Relaxed surfaces of ZrAlCu2 (Fm-3m)

Miller indices refer to the conventional cell with roughly a = 6.2 Å. A slab's termination, or an adsorbate's site, needn't be the most stable one. Unless it was free, the lattice is the bulk crystal's, which may come from another functional.

A (110) slab (4 Al, 8 Cu and 4 Zr atoms), relaxed in RPBE:
16
Lattice="4.4558 0 0 0 6.3014 0 0 0 21.6837" pbc="T T F"
Zr 0 0 7.521
Cu 2.228 1.617 7.466
Al 0 3.151 7.518
Cu 2.228 4.685 7.466
Al 2.228 0 9.701
Cu 0 1.548 9.733
Zr 2.228 3.151 9.724
Cu 0 4.754 9.733
Zr 0 0 11.96
Cu 2.228 1.603 11.951
Al 0 3.151 11.983
Cu 2.228 4.699 11.951
Al 2.228 0 14.165
Cu 0 1.534 14.218
Zr 2.228 3.151 14.162
Cu 0 4.767 14.218

A (110) slab with H added as an adsorbate (8 Al, 16 Cu, 1 H and 8 Zr atoms), relaxed in RPBE with the first 16 atoms held:
33
Lattice="4.4558 6.3014 0 -4.4558 6.3014 0 0 0 21.6837" pbc="T T F"
Cu -2.228 4.685 6.216
Cu 2.228 4.685 6.216
Cu -2.228 7.918 6.216
Cu 2.228 7.918 6.216
Zr 0 0 6.271
Al 0 3.151 6.268
Zr 0 6.301 6.271
Al 0 9.452 6.268
Cu 0 1.548 8.483
Zr -2.228 3.151 8.474
Zr 2.228 3.151 8.474
Cu 0 4.754 8.483
Al -2.228 6.301 8.451
Al 2.228 6.301 8.451
Cu 0 7.849 8.483
Cu 0 11.055 8.483
Al 0 3.154 10.552
Cu -2.341 4.703 10.681
Cu 2.341 4.703 10.681
Cu -2.124 7.889 10.668
Cu 2.123 7.889 10.668
Al 0 9.438 10.699
Zr 0 0.129 10.831
Zr 0 6.187 10.805
Zr -1.793 3.129 12.852
Zr 1.793 3.129 12.852
Al -2.22 6.303 12.885
Al 2.22 6.303 12.885
Cu 0 8.027 12.884
Cu 0 10.811 12.866
Cu 0 5.298 13.433
Cu 0 0.933 13.459
H 0 3.64 13.983

A (110) slab with H added as an adsorbate (8 Al, 16 Cu, 1 H and 8 Zr atoms), relaxed in RPBE with the first 16 atoms held:
33
Lattice="4.4558 6.3014 0 -4.4558 6.3014 0 0 0 21.6837" pbc="T T F"
Cu -2.228 4.685 6.216
Cu 2.228 4.685 6.216
Cu -2.228 7.918 6.216
Cu 2.228 7.918 6.216
Zr 0 0 6.271
Al 0 3.151 6.268
Zr 0 6.301 6.271
Al 0 9.452 6.268
Cu 0 1.548 8.483
Zr -2.228 3.151 8.474
Zr 2.228 3.151 8.474
Cu 0 4.754 8.483
Al -2.228 6.301 8.451
Al 2.228 6.301 8.451
Cu 0 7.849 8.483
Cu 0 11.055 8.483
Al 0 3.151 10.552
Cu -2.345 4.722 10.664
Cu 2.346 4.722 10.664
Cu -2.11 7.88 10.664
Cu 2.11 7.881 10.664
Al 0 9.452 10.693
Zr 0 0.132 10.827
Zr 0 6.169 10.827
Zr -1.826 3.151 12.83
Zr 1.826 3.151 12.83
Al -2.228 6.301 12.908
Al 2.228 6.301 12.908
Cu 0 8.054 12.874
Cu 0 10.85 12.874
Cu 0 1.03 13.436
Cu 0 5.271 13.436
H 0 3.151 13.937

A (110) slab (8 Al, 16 Cu and 8 Zr atoms), relaxed in RPBE with the first 16 atoms held:
32
Lattice="4.4558 6.3014 0 -4.4558 6.3014 0 0 0 21.6837" pbc="T T F"
Cu -2.228 4.685 6.216
Cu 2.228 4.685 6.216
Cu -2.228 7.918 6.216
Cu 2.228 7.918 6.216
Zr 0 0 6.271
Al 0 3.151 6.268
Zr 0 6.301 6.271
Al 0 9.452 6.268
Cu 0 1.548 8.483
Zr -2.228 3.151 8.474
Zr 2.228 3.151 8.474
Cu 0 4.754 8.483
Al -2.228 6.301 8.451
Al 2.228 6.301 8.451
Cu 0 7.849 8.483
Cu 0 11.055 8.483
Al 0 3.15 10.587
Cu -2.32 4.724 10.669
Cu 2.32 4.724 10.669
Cu -2.136 7.878 10.669
Cu 2.136 7.878 10.669
Al 0 9.451 10.698
Zr 0 0.107 10.809
Zr 0 6.194 10.808
Zr -1.896 3.149 12.846
Zr 1.896 3.149 12.846
Al -2.227 6.3 12.918
Al 2.228 6.3 12.918
Cu 0 8.051 12.878
Cu 0 10.85 12.877
Cu 0 1.039 13.411
Cu 0 5.257 13.408
